Relaxed structures from a DFT study of interstitial O in Al7BN8 (Cm)

They can include metastable forms and reference structures, such as a clean host or a free molecule. Learned potentials proposed many of the starting structures, and made any amorphous part.

A periodic cell (Al42B6N48O, charge -2), relaxed in r2SCAN:
97
Lattice="9.7657 0 0.0055 4.8829 -9.1373 0.0027 -0.0177 0 -10.5579" pbc="T T T"
N 12.91 -6.164 -10.502
Al 5.022 -6.129 -10.518
Al 9.794 -6.145 -10.534
Al 4.912 -3.065 -10.532
Al 9.917 -3.08 -10.519
N 8.031 -3.037 -10.492
N 3.184 -0.034 -10.52
Al 5.076 -0.027 -10.548
Al 9.649 -0.041 -10.421
Al 7.399 -7.684 -9.624
Al 12.359 -7.74 -9.553
N 5.552 -7.637 -9.641
N 10.43 -7.633 -9.618
Al 2.501 -4.652 -9.627
N 5.498 -4.572 -9.619
Al 7.381 -4.56 -9.623
N 10.378 -4.635 -9.62
N 5.554 -1.569 -9.612
N 10.46 -1.578 -9.649
Al 2.53 -1.527 -9.63
Al 7.455 -1.45 -9.621
N 8.469 -0.14 -8.649
Al 4.816 -7.732 -7.906
Al 9.725 -1.441 -7.92
N 7.968 -7.789 -7.778
Al 9.891 -7.627 -7.843
Al 4.915 -4.652 -7.84
N 3.006 -4.611 -7.784
N 7.891 -4.575 -7.774
Al 9.805 -4.548 -7.841
Al 5.004 -1.564 -7.837
N 3.09 -1.411 -7.78
N 12.7 -7.2 -7.664
O 7.811 -2.086 -7.662
Al 12.333 -9 -7.096
N 5.506 -6.182 -6.998
Al 7.349 -6.196 -6.968
N 10.531 -6.039 -6.971
B 12.182 -5.991 -6.954
N 5.667 -3.151 -6.979
Al 2.456 -3.002 -6.976
N 10.365 -2.995 -7.007
N 0.899 -0.023 -6.99
B 2.48 -0.025 -6.997
N 5.608 -0.032 -7.006
B 7.296 -3.245 -6.948
N 7.853 -3.15 -5.362
N 3.021 -0.028 -5.363
Al 4.868 -6.132 -5.274
N 12.738 -6.053 -5.334
Al 9.752 -3.063 -5.273
Al 0.159 -0.028 -5.272
Al 4.911 -0.031 -5.293
N 8.039 -0.036 -5.335
N 7.99 -6.136 -5.225
Al 9.865 -6.099 -5.237
N 3.103 -3.06 -5.235
Al 4.979 -3.101 -5.244
N 10.387 -7.659 -4.374
Al 12.273 -7.657 -4.417
N 5.501 -1.543 -4.379
Al 7.384 -1.543 -4.434
N 5.501 -7.627 -4.336
Al 7.377 -7.629 -4.34
Al 7.365 -4.653 -4.319
N 5.485 -4.635 -4.329
N 10.366 -4.557 -4.329
Al 2.483 -4.545 -4.325
Al 2.497 -1.568 -4.345
N 10.385 -1.569 -4.337
Al 4.957 -7.673 -2.553
N 12.807 -7.75 -2.601
Al 9.837 -7.632 -2.592
Al 4.962 -4.591 -2.551
Al 9.845 -4.609 -2.551
Al 4.958 -1.568 -2.595
N 7.926 -1.462 -2.612
Al 9.839 -1.527 -2.554
N 7.924 -7.521 -2.501
N 7.929 -4.728 -2.481
N 3.046 -4.471 -2.487
N 3.043 -1.682 -2.506
N 5.674 -0.03 -1.803
B 7.33 -0.022 -1.817
Al 12.29 -6.156 -1.678
N 5.721 -6.119 -1.722
B 7.357 -6.119 -1.687
N 10.445 -6.131 -1.71
B 2.48 -3.086 -1.693
N 5.562 -3.067 -1.706
N 10.604 -3.08 -1.724
Al 7.407 -3.046 -1.682
N 0.654 -0.033 -1.657
Al 2.497 -0.034 -1.66
N 7.801 -0.026 -0.394
N 7.909 -6.116 -0.105
N 3.031 -3.091 -0.112

A periodic cell (Al105B15N120O, charge -2), relaxed in r2SCAN:
241
Lattice="9.7746 -9.1373 5.2844 -9.7746 -9.1373 -5.2844 4.8652 -9.1373 -10.5552" pbc="T T T"
Al -0.047 -22.804 -13.187
Al -0.047 -19.837 -13.187
N -1.853 -16.784 -13.082
Al 0.056 -16.77 -13.144
Al -4.825 -16.714 -13.145
Al 0.075 -13.696 -13.143
N -1.944 -19.424 -12.961
N 0.848 -21.32 -12.297
N 0.635 -18.296 -12.3
B -2.46 -18.208 -12.258
N -4.234 -15.204 -12.275
Al -2.39 -15.189 -12.26
N 0.823 -15.229 -12.299
N 2.989 -21.321 -10.673
N 2.996 -15.224 -10.685
N -1.895 -12.183 -10.683
N 3.133 -24.366 -10.553
Al 0.136 -21.32 -10.566
Al -0.021 -18.27 -10.583
N 3.133 -18.275 -10.553
N -1.918 -18.219 -10.623
Al -4.893 -15.215 -10.561
Al 0.007 -12.183 -10.561
N -1.749 -15.206 -10.531
Al 0.13 -15.223 -10.542
N 3.165 -12.183 -10.545
Al 2.488 -22.878 -9.663
N 0.61 -19.768 -9.653
Al 2.489 -19.763 -9.664
N 0.62 -16.773 -9.653
Al 2.499 -16.781 -9.665
N 5.496 -25.912 -9.639
N 5.5 -22.819 -9.643
N 5.5 -19.822 -9.643
N -4.281 -16.705 -9.633
Al -2.395 -16.69 -9.63
N 5.497 -16.729 -9.639
N -4.267 -13.72 -9.64
Al -2.389 -13.724 -9.639
N 0.632 -13.677 -9.64
Al 2.522 -13.668 -9.648
N 5.537 -13.723 -9.636
N 0.632 -10.689 -9.64
Al 2.523 -10.698 -9.648
N 5.537 -10.644 -9.636
Al 4.952 -22.847 -7.867
Al 0.069 -19.807 -7.881
Al 4.952 -19.794 -7.867
Al 9.849 -19.808 -7.858
Al 4.949 -16.79 -7.86
Al 0.082 -16.734 -7.875
Al 9.831 -16.734 -7.86
Al -4.819 -13.682 -7.855
Al 0.086 -13.712 -7.862
Al 5.014 -13.712 -7.857
N -6.732 -10.755 -7.881
Al -4.819 -10.683 -7.855
Al 0.086 -10.654 -7.862
Al 5.014 -10.654 -7.857
N 3.035 -22.967 -7.818
N 7.93 -22.697 -7.802
N 7.929 -19.943 -7.802
N 3.035 -19.673 -7.819
N 3.033 -16.887 -7.816
N 7.921 -16.72 -7.798
N -1.835 -16.613 -7.798
N -1.834 -13.821 -7.799
N 3.069 -13.583 -7.803
N 3.07 -10.784 -7.803
N -1.834 -10.545 -7.799
N 3.033 -7.479 -7.816
N 7.83 -14.08 -7.676
B -7.331 -12.183 -7.071
Al 7.465 -12.183 -7.101
N 0.656 -21.32 -7.016
Al 2.496 -21.32 -7.008
N 5.71 -21.32 -7.021
B 7.351 -21.32 -7.009
N 10.441 -21.32 -6.995
N 0.82 -18.273 -7.032
B 2.453 -18.269 -7.017
N 5.54 -18.3 -6.991
Al 7.384 -18.314 -6.975
N 10.598 -18.274 -7.014
N 5.659 -15.29 -6.992
B 7.315 -15.296 -6.973
N -4.05 -15.228 -7.026
B -2.418 -15.225 -6.997
N 0.677 -15.227 -7.004
Al 2.523 -15.228 -6.99
N 10.41 -15.207 -7.015
N -4.239 -12.183 -6.967
Al -2.401 -12.183 -6.964
N 0.845 -12.183 -7.02
B 2.484 -12.183 -7.007
N 5.593 -12.183 -7.019
N -4.05 -9.138 -7.026
B -2.418 -9.141 -6.996
N 0.677 -9.139 -7.003
Al 2.523 -9.138 -6.99
N 5.659 -9.076 -6.992
N -6.855 -12.183 -5.642
N 2.981 -18.271 -5.424
N 12.77 -18.28 -5.401
N -1.877 -15.233 -5.409
N 3.011 -12.183 -5.41
N -1.877 -9.133 -5.408
N 2.981 -6.095 -5.424
N 3.136 -21.32 -5.287
Al 5.015 -21.32 -5.263
Al 0.129 -18.27 -5.276
Al 4.881 -18.288 -5.276
Al 9.905 -18.281 -5.257
N 7.857 -15.284 -5.339
Al 0.015 -15.227 -5.286
N 3.135 -15.236 -5.252
Al 9.753 -15.233 -5.298
N -1.725 -12.183 -5.256
Al 0.144 -12.183 -5.263
Al 4.92 -12.183 -5.311
N 8.035 -12.183 -5.304
Al -9.733 -9.155 -5.28
N -6.617 -9.159 -5.254
Al -4.74 -9.136 -5.265
Al 0.015 -9.139 -5.285
N 3.135 -9.129 -5.252
Al 0.13 -6.096 -5.276
N 8.026 -18.298 -5.246
Al 5.012 -15.248 -5.249
Al -4.971 -12.183 -5.205
Al 5.012 -9.118 -5.249
N 0.611 -19.82 -4.39
Al 2.494 -19.822 -4.403
N 5.508 -19.782 -4.355
Al 7.386 -19.779 -4.355
Al -2.38 -16.779 -4.376
N 0.621 -16.731 -4.364
Al 2.501 -16.726 -4.365
N 10.394 -16.73 -4.368
Al 12.274 -16.722 -4.38
N -4.226 -13.718 -4.386
Al -2.382 -13.676 -4.371
N 0.638 -13.73 -4.365
Al 2.517 -13.735 -4.375
N 5.508 -13.684 -4.373
Al 7.394 -13.68 -4.406
N 10.384 -13.736 -4.368
Al -2.382 -10.69 -4.371
N 5.508 -10.682 -4.373
Al 7.394 -10.686 -4.406
N -4.225 -10.648 -4.386
N 0.638 -10.636 -4.365
Al 2.517 -10.631 -4.375
Al -7.257 -7.662 -4.362
N -4.258 -7.579 -4.371
Al -2.38 -7.586 -4.376
N 0.621 -7.635 -4.364
Al 2.501 -7.639 -4.365
N 0.611 -4.546 -4.39
Al 2.494 -4.543 -4.403
N 5.494 -16.798 -4.348
Al 7.38 -16.813 -4.345
Al -7.182 -10.708 -4.315
O -6.101 -12.183 -3.455
Al 0.083 -16.765 -2.582
Al 4.962 -16.75 -2.574
Al 9.857 -16.769 -2.59
Al 0.088 -13.693 -2.588
Al 4.976 -13.718 -2.595
Al 9.843 -13.696 -2.597
Al 0.088 -10.673 -2.588
Al 4.976 -10.648 -2.595
Al 0.083 -7.601 -2.581
Al 4.962 -7.615 -2.574
Al 0.075 -4.586 -2.607
N 3.042 -4.473 -2.596
N -1.833 -16.874 -2.531
N 7.939 -16.89 -2.513
N 3.048 -16.631 -2.518
N 3.06 -13.829 -2.53
N -1.815 -13.583 -2.531
N 7.928 -13.578 -2.538
N -1.815 -10.783 -2.531
N 7.928 -10.788 -2.538
N 3.06 -10.536 -2.529
N 3.048 -7.735 -2.518
N -1.833 -7.492 -2.531
N -1.839 -4.698 -2.541
N 0.789 -3.046 -1.806
N 0.672 -18.279 -1.726
Al 2.516 -18.297 -1.698
Al -2.394 -15.213 -1.724
N 0.84 -15.229 -1.746
B 2.469 -15.237 -1.723
N 5.556 -15.229 -1.725
Al 7.397 -15.232 -1.718
N 10.594 -15.23 -1.748
B 12.228 -15.235 -1.732
B -2.428 -12.183 -1.728
N 0.683 -12.183 -1.722
Al 2.521 -12.183 -1.713
N 5.717 -12.183 -1.747
B 7.348 -12.183 -1.738
Al -2.394 -9.153 -1.724
N 0.84 -9.137 -1.746
B 2.469 -9.129 -1.722
N 5.556 -9.136 -1.725
Al 7.397 -9.134 -1.718
B -2.414 -6.094 -1.729
N 0.672 -6.087 -1.725
Al 2.516 -6.069 -1.698
Al -2.352 -3.045 -1.709
N 2.996 -15.233 -0.13
N 7.87 -12.183 -0.131
N 2.996 -9.133 -0.13
Al 0.146 -15.232 0.01
Al 4.893 -15.23 -0.006
N 8.028 -15.229 0.012
Al 0.015 -12.183 -0.009
N 3.152 -12.183 0.016
Al 5.027 -12.183 0.011
Al 9.769 -12.183 -0.015
Al 0.146 -9.134 0.01
Al 4.893 -9.136 -0.007
N 8.028 -9.136 0.011
Al 0.041 -6.074 0.004
N 3.158 -6.07 0.031
Al 5.034 -6.093 0.019
Al 0.206 -3.046 -0.002
Al 2.516 -13.678 0.906
N 5.51 -13.729 0.913
Al 7.391 -13.74 0.903
Al 2.516 -10.688 0.906
N 5.51 -10.637 0.913
Al 7.391 -10.625 0.903
N 5.516 -7.65 0.913
Al 2.518 -7.567 0.922
Al 2.592 -4.521 0.969
Al 9.85 -10.643 2.678
N 7.936 -10.53 2.744
B 7.361 -9.135 3.556

A periodic cell (Al105B15N120O), relaxed in r2SCAN:
241
Lattice="9.7746 -9.1373 5.2844 -9.7746 -9.1373 -5.2844 4.8652 -9.1373 -10.5552" pbc="T T T"
Al 0.058 -22.852 -13.14
Al 0.074 -19.783 -13.13
N -1.846 -19.668 -13.073
N -1.842 -16.884 -13.077
Al -4.821 -16.755 -13.129
Al 0.074 -16.767 -13.134
Al 0.072 -13.704 -13.136
N 0.807 -21.327 -12.304
B -2.429 -18.275 -12.268
N 0.667 -18.269 -12.261
N -4.217 -15.253 -12.26
Al -2.377 -15.246 -12.252
N 0.817 -15.233 -12.286
N 2.964 -21.335 -10.744
N -1.899 -18.269 -10.669
N 2.976 -15.206 -10.726
N -1.899 -12.195 -10.664
N 3.122 -24.371 -10.529
Al 0.106 -21.335 -10.548
Al -0.002 -18.275 -10.546
N 3.159 -18.277 -10.501
Al -4.895 -15.242 -10.55
N -1.74 -15.238 -10.523
Al 0.136 -15.236 -10.521
Al -0.006 -12.187 -10.549
N 3.124 -12.167 -10.537
Al 4.865 -9.134 -10.537
N 0.573 -19.794 -9.68
N 5.588 -19.827 -9.698
Al 2.514 -16.743 -9.691
N 5.532 -16.722 -9.678
Al 2.499 -13.658 -9.652
N 5.49 -25.911 -9.624
Al 2.493 -22.871 -9.645
N 5.482 -22.809 -9.623
Al 2.465 -19.796 -9.649
N 0.642 -16.783 -9.585
N -4.272 -16.732 -9.632
Al -2.399 -16.724 -9.64
N -4.274 -13.739 -9.634
Al -2.391 -13.747 -9.637
N 0.621 -13.682 -9.63
N 5.477 -13.73 -9.631
N 0.597 -10.681 -9.636
Al 2.479 -10.681 -9.64
N 5.49 -10.632 -9.625
O 3.246 -16.309 -8.079
N 3.349 -20.28 -8.026
Al 5.14 -19.884 -7.916
Al 5.026 -16.684 -7.915
Al -4.815 -13.695 -7.857
Al 0.066 -13.688 -7.858
Al 4.953 -13.665 -7.852
Al -4.82 -10.671 -7.866
Al 0.057 -10.638 -7.859
N 3.043 -23.118 -7.786
Al 4.961 -22.892 -7.846
N 7.937 -22.737 -7.79
N 7.891 -19.916 -7.798
Al 0.226 -19.759 -7.84
Al 9.811 -19.809 -7.839
N 2.375 -19.197 -7.763
Al 0.027 -16.683 -7.823
Al 9.812 -16.738 -7.84
N -1.866 -16.608 -7.791
N 7.893 -16.626 -7.797
N -1.849 -13.825 -7.795
N 7.915 -13.826 -7.794
N 3.036 -13.472 -7.797
N -6.74 -10.792 -7.784
N 3.034 -10.763 -7.798
Al 4.952 -10.66 -7.847
N -1.863 -10.531 -7.812
N 3.036 -7.528 -7.797
Al 2.515 -21.528 -6.963
N 5.77 -21.383 -6.989
B 7.35 -21.374 -6.97
N 0.684 -21.343 -6.984
N 10.413 -21.322 -6.985
N 5.452 -18.267 -7.046
Al 7.341 -18.265 -6.986
N 10.567 -18.274 -7.004
N -4.068 -15.225 -7.011
B -2.443 -15.23 -6.993
N 0.68 -15.191 -6.989
N 5.717 -15.197 -7.004
B 7.333 -15.204 -6.984
N 10.409 -15.227 -6.984
Al 2.506 -15.074 -6.996
B -7.318 -12.185 -6.984
N -4.231 -12.178 -6.998
Al -2.39 -12.176 -6.982
N 0.815 -12.16 -7.016
N 5.545 -12.167 -6.985
Al 7.384 -12.174 -6.973
B 2.465 -12.145 -7.018
N -4.075 -9.138 -7.022
B -2.442 -9.135 -7.006
N 0.649 -9.134 -6.992
Al 2.491 -9.142 -6.97
N 5.716 -9.14 -7.003
N 0.608 -18.137 -6.811
B 2.085 -18.469 -6.613
N 12.739 -18.271 -5.388
N -1.91 -15.228 -5.398
N 7.856 -15.232 -5.39
N -6.792 -12.181 -5.394
N 2.989 -12.173 -5.393
N -1.908 -9.136 -5.409
N 2.983 -6.11 -5.384
Al 5.01 -21.335 -5.258
N 2.884 -18.289 -5.32
Al 4.822 -18.289 -5.307
N 7.987 -18.278 -5.265
Al 9.872 -18.274 -5.251
Al -0.01 -15.213 -5.269
N 3.124 -15.242 -5.277
Al 5.008 -15.229 -5.254
Al 9.758 -15.227 -5.264
Al -4.89 -12.177 -5.278
N -1.747 -12.179 -5.259
Al 0.132 -12.174 -5.258
Al 4.891 -12.172 -5.266
N 8.007 -12.197 -5.25
N -6.632 -9.135 -5.254
Al -4.753 -9.135 -5.258
Al -0.007 -9.137 -5.277
Al 0.136 -6.097 -5.263
N 3.127 -21.338 -5.239
N 3.145 -9.144 -5.249
Al 5.025 -9.145 -5.246
Al -0.019 -18.242 -5.101
N 5.47 -19.77 -4.376
Al 7.362 -19.771 -4.37
N 5.46 -16.798 -4.375
Al 7.354 -16.789 -4.367
N 10.369 -16.73 -4.354
Al 12.253 -16.723 -4.353
N -4.271 -13.675 -4.363
Al -2.39 -13.668 -4.37
N 0.624 -13.722 -4.358
Al 2.505 -13.727 -4.364
N 5.489 -13.685 -4.353
Al 7.372 -13.677 -4.357
N 10.386 -13.732 -4.35
N -4.268 -10.682 -4.361
Al -2.386 -10.687 -4.366
Al -7.267 -10.624 -4.359
N 0.62 -10.631 -4.359
Al 2.501 -10.628 -4.358
Al 2.502 -7.657 -4.359
Al -7.267 -7.645 -4.361
N -4.263 -7.589 -4.359
Al -2.381 -7.585 -4.365
N 0.619 -7.642 -4.36
N 0.614 -4.543 -4.36
Al 2.453 -19.882 -4.309
N 0.575 -19.825 -4.329
Al -2.429 -16.759 -4.337
N 0.574 -16.691 -4.297
Al 2.447 -16.69 -4.324
N 5.526 -10.685 -4.345
Al 7.421 -10.696 -4.336
Al 2.494 -4.563 -4.347
Al 9.831 -16.766 -2.576
Al 4.95 -16.741 -2.58
Al 0.076 -13.693 -2.58
Al 4.966 -13.713 -2.572
Al 9.835 -13.697 -2.577
Al 0.084 -10.671 -2.582
Al 4.975 -10.646 -2.574
Al 0.086 -7.604 -2.584
Al 4.971 -7.629 -2.572
Al 0.074 -4.577 -2.584
N -1.86 -16.875 -2.501
N 7.909 -16.881 -2.526
Al 0.053 -16.743 -2.527
N 3.033 -16.622 -2.507
N 3.048 -13.836 -2.523
N -1.84 -13.599 -2.539
N 7.926 -13.584 -2.516
N -1.832 -10.778 -2.53
N 7.982 -10.789 -2.497
N 3.057 -10.536 -2.519
N 3.055 -7.739 -2.519
N -1.83 -7.492 -2.522
N -1.841 -4.682 -2.533
N 3.044 -4.443 -2.511
N 0.654 -18.272 -1.701
Al 2.496 -18.273 -1.69
B 12.24 -15.274 -1.739
Al -2.39 -15.223 -1.695
N 0.827 -15.216 -1.713
B 2.456 -15.223 -1.701
N 5.545 -15.232 -1.716
Al 7.388 -15.23 -1.7
N 10.587 -15.243 -1.737
B -2.416 -12.199 -1.715
N 0.672 -12.185 -1.724
Al 2.511 -12.186 -1.705
N 5.724 -12.179 -1.734
B 7.364 -12.164 -1.719
Al 7.416 -9.15 -1.689
Al -2.355 -9.141 -1.691
N 0.844 -9.136 -1.748
B 2.477 -9.134 -1.727
N 5.572 -9.137 -1.714
B -2.412 -6.08 -1.722
N 0.671 -6.087 -1.729
Al 2.509 -6.093 -1.704
Al -2.387 -3.044 -1.703
N 0.824 -3.048 -1.725
N 2.989 -15.229 -0.111
N 7.865 -12.179 -0.107
N 3.027 -9.128 -0.14
Al 0.132 -15.222 0.038
Al 4.889 -15.233 0.005
N 8.031 -15.233 0.025
Al 0.001 -12.173 -0.009
N 3.167 -12.207 0.012
Al 5.035 -12.198 0.02
Al 9.759 -12.183 0.002
Al 0.176 -9.147 0.013
Al 4.916 -9.133 -0.001
Al 0.013 -6.086 -0.017
N 3.143 -6.078 0.02
Al 5.013 -6.079 0.025
Al 0.135 -3.039 0.029
N 7.927 -9.131 0.086
Al 2.506 -13.673 0.92
N 5.516 -13.741 0.925
Al 7.393 -13.742 0.912
Al 2.573 -10.691 0.872
N 5.475 -10.646 0.937
Al 7.348 -10.645 0.944
Al 2.538 -7.585 0.891
N 5.476 -7.623 0.937
Al 2.498 -4.599 0.919
Al 9.829 -10.654 2.738
N 7.917 -10.532 2.777
B 7.336 -9.132 3.579

A periodic cell (Al105B15N120O, charge +2, atomic moments summing to 1.4 μB), relaxed in r2SCAN:
241
Lattice="9.7746 -9.1373 5.2844 -9.7746 -9.1373 -5.2844 4.8652 -9.1373 -10.5552" pbc="T T T"
Al 0.052 -22.847 -13.138
Al 0.066 -19.779 -13.133
N -1.848 -19.665 -13.072
N -1.848 -16.885 -13.074
Al -4.824 -16.758 -13.131
Al 0.066 -16.765 -13.134
Al 0.065 -13.7 -13.132
N 0.81 -21.317 -12.288
B -2.433 -18.278 -12.277
N 0.663 -18.271 -12.251
N -4.223 -15.258 -12.26
N 0.809 -15.231 -12.286
Al -2.384 -15.254 -12.246
N 2.99 -21.372 -10.742
N -1.896 -18.274 -10.663
N 2.977 -15.191 -10.731
N -1.912 -12.2 -10.668
N 3.124 -24.382 -10.541
Al 0.105 -21.329 -10.534
Al -0.002 -18.265 -10.54
N 3.151 -18.265 -10.518
Al -4.896 -15.244 -10.55
N -1.746 -15.245 -10.518
Al 0.129 -15.229 -10.523
Al -0.012 -12.185 -10.547
N 3.118 -12.164 -10.54
Al 4.858 -9.136 -10.539
Al 2.473 -19.833 -9.854
Al 2.485 -22.903 -9.663
N 5.543 -19.834 -9.698
Al 2.518 -16.71 -9.718
N 5.514 -16.719 -9.674
Al 2.493 -13.649 -9.652
N 5.485 -25.916 -9.623
N 5.49 -22.82 -9.627
N 0.636 -19.774 -9.607
N 0.651 -16.783 -9.589
N -4.275 -16.734 -9.63
Al -2.404 -16.73 -9.637
Al -2.396 -13.755 -9.63
N -4.282 -13.744 -9.627
N 0.613 -13.683 -9.629
N 5.479 -13.725 -9.629
N 0.59 -10.681 -9.635
Al 2.473 -10.681 -9.639
N 5.485 -10.631 -9.625
O 3.222 -16.342 -8.064
N 3.268 -20.128 -8.02
Al 4.967 -22.909 -7.856
Al 5.29 -19.878 -7.899
Al 0.026 -19.829 -7.851
Al 5.026 -16.674 -7.908
Al 0.064 -13.699 -7.856
Al 4.953 -13.655 -7.854
Al -4.817 -10.667 -7.853
Al 0.053 -10.641 -7.857
N 3.051 -23.072 -7.817
N 7.92 -22.73 -7.777
N 7.845 -19.903 -7.807
Al 9.792 -19.802 -7.841
Al 0.036 -16.702 -7.84
Al 9.812 -16.731 -7.843
N -1.851 -16.633 -7.789
N 7.888 -16.61 -7.797
N -1.85 -13.834 -7.789
N 7.912 -13.819 -7.788
Al -4.816 -13.695 -7.848
N 3.034 -13.477 -7.799
N -6.738 -10.787 -7.773
N 3.029 -10.759 -7.796
Al 4.947 -10.66 -7.848
N -1.867 -10.531 -7.809
N 3.028 -7.509 -7.793
N 2.873 -18.95 -7.673
N 5.734 -21.402 -6.977
B 7.35 -21.407 -6.956
N 0.672 -21.314 -6.99
N 10.396 -21.313 -6.988
N 5.46 -18.259 -7.029
N 10.556 -18.271 -7.006
Al 7.358 -18.236 -6.973
N -4.066 -15.229 -7.012
B -2.443 -15.221 -6.985
N 0.678 -15.223 -6.989
N 5.71 -15.19 -7.003
B 7.331 -15.194 -6.984
N 10.406 -15.22 -6.983
Al 2.506 -15.068 -6.994
B -7.324 -12.185 -6.975
N -4.232 -12.179 -6.994
Al -2.392 -12.177 -6.98
N 0.811 -12.168 -7.016
N 5.545 -12.162 -6.979
Al 7.382 -12.168 -6.973
B 2.454 -12.142 -7.012
N -4.077 -9.133 -7.018
B -2.446 -9.134 -7.001
N 0.642 -9.133 -6.994
Al 2.481 -9.139 -6.973
N 5.714 -9.14 -7
Al 2.474 -21.578 -6.932
N 0.71 -18.252 -6.853
B 2.122 -18.377 -6.528
N 12.73 -18.272 -5.391
N -1.915 -15.228 -5.4
N 7.85 -15.219 -5.387
N -6.795 -12.179 -5.396
N 2.978 -12.169 -5.396
N -1.912 -9.133 -5.409
N 2.978 -6.097 -5.397
N 3.123 -21.314 -5.254
N 2.887 -18.263 -5.286
Al 4.858 -18.271 -5.278
N 7.986 -18.27 -5.255
Al -0.02 -15.213 -5.272
N 3.122 -15.236 -5.274
Al 5.008 -15.217 -5.252
Al 9.75 -15.227 -5.268
Al -4.894 -12.175 -5.275
N -1.75 -12.178 -5.258
Al 0.127 -12.173 -5.26
Al 4.874 -12.17 -5.27
N -6.634 -9.135 -5.251
Al -4.758 -9.134 -5.255
Al -0.013 -9.134 -5.279
N 3.133 -9.135 -5.254
Al 5.005 -9.137 -5.252
Al 0.125 -6.093 -5.258
Al 5.014 -21.339 -5.236
Al 9.874 -18.271 -5.247
N 8.015 -12.172 -5.241
Al -0.013 -18.26 -5.106
N 5.467 -19.767 -4.368
Al 7.365 -19.768 -4.364
N 5.463 -16.78 -4.364
Al 7.359 -16.777 -4.358
Al 12.248 -16.727 -4.358
N -4.276 -13.672 -4.359
Al -2.399 -13.666 -4.377
N 0.616 -13.727 -4.365
Al 2.496 -13.718 -4.367
N 5.487 -13.673 -4.352
Al 7.366 -13.664 -4.358
N -4.27 -10.68 -4.356
Al -2.39 -10.686 -4.373
Al 7.366 -10.683 -4.359
Al -7.273 -10.623 -4.36
N 0.611 -10.628 -4.363
Al 2.49 -10.621 -4.366
Al 2.489 -7.651 -4.365
Al -7.272 -7.648 -4.361
N -4.269 -7.589 -4.357
Al -2.39 -7.58 -4.376
N 0.612 -7.637 -4.365
N 0.616 -4.538 -4.362
Al 2.445 -19.888 -4.271
N 0.576 -19.828 -4.325
Al -2.433 -16.762 -4.345
N 0.573 -16.703 -4.319
N 10.366 -16.723 -4.35
Al 2.441 -16.649 -4.287
N 10.383 -13.727 -4.347
N 5.497 -10.679 -4.348
Al 2.495 -4.561 -4.339
Al 9.827 -16.766 -2.573
Al 4.95 -16.737 -2.569
Al 0.071 -13.697 -2.59
Al 4.954 -13.716 -2.574
Al 9.824 -13.708 -2.579
Al 0.08 -10.67 -2.591
Al 4.951 -10.646 -2.576
Al 0.079 -7.595 -2.591
Al 4.953 -7.623 -2.573
Al 0.065 -4.571 -2.581
N -1.867 -16.875 -2.513
N 7.908 -16.873 -2.521
Al 0.043 -16.75 -2.536
N 3.031 -16.616 -2.495
N 3.039 -13.836 -2.525
N -1.849 -13.586 -2.542
N 7.92 -13.572 -2.512
N -1.84 -10.781 -2.525
N 7.921 -10.775 -2.509
N 3.04 -10.532 -2.523
N 3.04 -7.734 -2.525
N -1.837 -7.479 -2.533
N -1.852 -4.677 -2.535
N 3.042 -4.437 -2.514
B -2.42 -12.209 -1.756
N 0.83 -9.133 -1.756
N 0.649 -18.271 -1.705
Al 2.491 -18.268 -1.681
B 12.228 -15.287 -1.725
Al -2.394 -15.226 -1.705
N 0.82 -15.22 -1.725
B 2.451 -15.221 -1.7
N 5.541 -15.226 -1.712
Al 7.379 -15.228 -1.697
N 10.59 -15.232 -1.733
N 0.667 -12.187 -1.739
Al 2.504 -12.186 -1.717
N 5.709 -12.18 -1.734
B 7.327 -12.187 -1.706
Al -2.361 -9.118 -1.725
B 2.462 -9.131 -1.738
N 5.541 -9.136 -1.715
Al 7.369 -9.133 -1.686
B -2.42 -6.069 -1.734
N 0.665 -6.081 -1.733
Al 2.502 -6.088 -1.705
Al -2.4 -3.038 -1.703
N 0.82 -3.045 -1.725
N 2.982 -15.229 -0.111
N 7.853 -12.176 -0.114
N 2.998 -9.124 -0.143
Al 0.136 -15.234 0.03
Al 4.882 -15.233 0.007
N 8.024 -15.223 0.024
Al 0.029 -12.206 -0.027
N 3.148 -12.204 0.007
Al 5.017 -12.196 0.021
Al 9.744 -12.185 0.022
Al 0.178 -9.133 -0.001
Al 4.89 -9.128 0
Al 0.014 -6.072 -0.02
N 3.138 -6.074 0.018
Al 5.008 -6.078 0.026
Al 0.129 -3.037 0.03
N 7.939 -9.136 0.064
Al 2.51 -13.679 0.919
N 5.498 -13.736 0.927
Al 7.375 -13.741 0.915
Al 2.563 -10.686 0.855
N 5.458 -10.64 0.933
Al 7.332 -10.64 0.943
Al 2.527 -7.574 0.892
N 5.472 -7.627 0.932
Al 2.498 -4.593 0.919
Al 9.816 -10.653 2.746
N 7.906 -10.529 2.771
B 7.327 -9.134 3.574
